Relaxed structures: Al0.8125Ga0.1875As0.5P0.5/Al0.375Ga0.625As0.25P0.75 on AlAs0.9375P0.0625(110)

Each layer is strained to the substrate's lattice, and an alloy is one quasirandom cell.

Bulk Al0.8125Ga0.1875As0.5P0.5, strained in its (110) plane (13 Al, 8 As, 3 Ga and 8 P atoms), relaxed in r2SCAN+rVV10:
32
Lattice="7.9946 0 0 0 11.306 0 0 0 7.7908" pbc="T T T"
Al 7.947 5.647 0.925
Ga 3.998 11.255 0.927
As 1.983 4.227 0.959
P 6.014 4.226 0.957
Ga 4.046 5.602 0.971
P 1.984 9.925 0.962
P 6.01 9.926 0.961
Al 7.992 11.296 0.969
As 4.01 1.402 2.912
P 7.98 1.396 2.906
Al 1.948 2.768 2.917
Al 6.045 2.814 2.871
As 4.012 7.1 2.911
As 7.98 7.1 2.906
Al 1.998 8.514 2.871
Al 5.998 8.563 2.918
Al 7.947 0.034 4.874
As 1.981 4.223 4.884
As 6.01 4.224 4.884
Al 3.995 5.636 4.869
Al 7.992 5.691 4.918
As 1.988 9.927 4.88
P 6.012 9.924 4.885
Al 4.049 11.292 4.919
P 4.013 1.399 6.83
P 7.981 1.4 6.832
Al 1.999 2.723 6.821
As 4.012 7.1 6.825
P 7.976 7.102 6.833
Al 6.043 8.521 6.823
Al 5.998 2.769 6.866
Ga 1.951 8.475 6.867

Bulk Al0.375Ga0.625As0.25P0.75, strained in its (110) plane (6 Al, 4 As, 10 Ga and 12 P atoms), relaxed in r2SCAN+rVV10:
32
Lattice="7.9946 0 0 0 11.306 0 0 0 7.6672" pbc="T T T"
P 2.013 4.229 0.959
P 5.981 4.222 0.958
Al 0.006 5.546 0.954
Ga 3.988 5.624 0.96
P 2.012 9.934 0.956
P 5.982 9.929 0.957
Al 0.008 11.29 0.96
Al 3.989 11.3 0.96
Ga 5.986 2.768 2.839
Ga 5.948 8.467 2.841
P 0.014 1.43 2.86
P 3.982 1.429 2.859
Ga 2.009 2.814 2.868
As 0.015 7.079 2.853
P 3.982 7.076 2.861
Ga 2.046 8.512 2.867
Al 0.045 0.03 4.788
Ga 3.955 0.044 4.788
P 2.013 4.231 4.792
As 5.983 4.238 4.791
Ga 0.049 5.605 4.792
Ga 3.952 5.673 4.791
P 2.013 9.931 4.794
As 5.984 9.935 4.799
P 0.014 1.427 6.721
P 3.982 1.425 6.723
Ga 2.009 2.813 6.716
Ga 5.985 2.768 6.744
As 0.015 7.085 6.73
P 3.981 7.076 6.725
Al 2.045 8.509 6.717
Al 5.947 8.46 6.751

A superlattice of the two layers (38 Al, 24 As, 26 Ga and 40 P atoms), relaxed in r2SCAN:
128
Lattice="7.9946 0 0 0 11.306 0 0 0 30.9159" pbc="T T T"
Ga 4.043 5.632 0.935
Ga 3.994 11.279 0.941
As 1.997 4.234 0.976
P 5.997 4.225 0.968
Al 7.949 5.615 0.993
P 1.997 9.934 0.957
P 5.996 9.932 0.98
Al 0.002 11.3 0.965
As 4.013 1.408 2.931
P 7.975 1.4 2.905
Al 1.953 2.763 2.924
Al 6.038 2.82 2.883
As 4.014 7.109 2.899
As 7.976 7.11 2.938
Al 1.998 8.522 2.87
Al 5.995 8.577 2.939
Al 7.947 0.042 4.878
As 1.979 4.229 4.887
As 6.01 4.233 4.892
Al 3.995 5.642 4.861
Al 7.992 5.698 4.939
As 1.986 9.933 4.881
P 6.012 9.934 4.903
Al 4.047 11.297 4.932
P 4.011 1.407 6.837
P 7.981 1.408 6.836
Al 1.999 2.732 6.829
As 4.011 7.104 6.822
P 7.975 7.108 6.848
Al 6.042 8.526 6.833
Al 5.997 2.775 6.87
Ga 1.95 8.481 6.868
Al 7.947 5.652 8.725
Ga 3.997 11.263 8.725
As 1.982 4.232 8.762
P 6.014 4.231 8.751
Ga 4.046 5.608 8.764
P 1.984 9.932 8.754
P 6.009 9.934 8.756
Al 7.992 11.303 8.762
As 4.01 1.408 10.712
P 7.979 1.402 10.699
Al 1.948 2.773 10.723
Al 6.045 2.819 10.663
As 4.012 7.107 10.708
As 7.979 7.111 10.695
Al 1.998 8.522 10.663
Al 5.998 8.572 10.711
Al 7.95 0.045 12.669
As 1.978 4.229 12.694
As 6.013 4.231 12.67
Al 3.995 5.637 12.665
Al 7.993 5.699 12.699
As 1.986 9.934 12.672
P 6.013 9.932 12.677
Al 4.045 11.301 12.72
P 4.006 1.413 14.631
P 7.986 1.412 14.631
Al 5.992 2.775 14.649
As 4.008 7.091 14.629
P 7.981 7.088 14.618
Al 6.044 8.514 14.604
Al 2.001 2.756 14.656
Ga 1.95 8.469 14.651
P 1.998 4.223 16.528
P 5.995 4.224 16.529
Al 0.002 5.581 16.472
P 1.997 9.924 16.536
P 5.996 9.924 16.518
Al 0.003 11.284 16.546
Al 3.994 11.279 16.525
Ga 3.991 5.594 16.574
P 0.018 1.422 18.443
P 3.978 1.418 18.423
Ga 2.002 2.814 18.443
Ga 5.992 2.759 18.409
As 0.018 7.073 18.406
Ga 2.044 8.507 18.444
Ga 5.95 8.454 18.4
P 3.98 7.068 18.452
Al 0.046 0.02 20.366
Ga 3.955 0.038 20.36
P 2.015 4.224 20.369
As 5.981 4.227 20.364
Ga 0.048 5.596 20.352
Ga 3.952 5.668 20.379
P 2.014 9.924 20.373
As 5.984 9.925 20.362
P 0.014 1.417 22.299
P 3.984 1.417 22.298
Ga 2.009 2.805 22.289
Ga 5.987 2.761 22.322
As 0.014 7.077 22.295
P 3.982 7.072 22.309
Al 2.045 8.501 22.295
Al 5.948 8.456 22.323
P 2.012 4.224 24.196
P 5.982 4.216 24.205
Al 0.006 5.544 24.195
Ga 3.989 5.618 24.208
P 2.011 9.928 24.2
P 5.983 9.92 24.201
Al 0.007 11.283 24.206
Al 3.991 11.293 24.202
P 0.016 1.422 26.107
P 3.983 1.424 26.099
Ga 2.008 2.809 26.103
Ga 5.988 2.763 26.089
As 0.016 7.068 26.105
P 3.983 7.071 26.106
Ga 2.046 8.506 26.112
Ga 5.949 8.458 26.09
Al 0.045 0.018 28.033
Ga 3.959 0.037 28.028
P 2.018 4.223 28.025
As 5.982 4.23 28.047
Ga 3.954 5.672 28.037
P 2.016 9.926 28.039
As 5.985 9.93 28.047
Ga 0.049 5.595 28.053
Ga 2.005 2.782 29.927
P 0.011 1.412 29.964
P 3.989 1.412 29.962
Ga 5.992 2.759 30
As 0.011 7.1 29.982
P 3.989 7.087 29.959
Al 2.046 8.512 29.967
Al 5.949 8.469 30.009
